Relaxed crystal structures

Bi2ZrS4 (R-3m), relaxed in r2SCAN+rVV10:
{"group": "R-3m", "cell": {"a": 3.649, "c": 43.646}, "sites": [["Zr", "3a", 0, 0, 0], ["Bi", "6c", 0, 0, 0.4343], ["S", "6c", 0, 0, 0.14], ["S", "6c", 0, 0, 0.299]]}
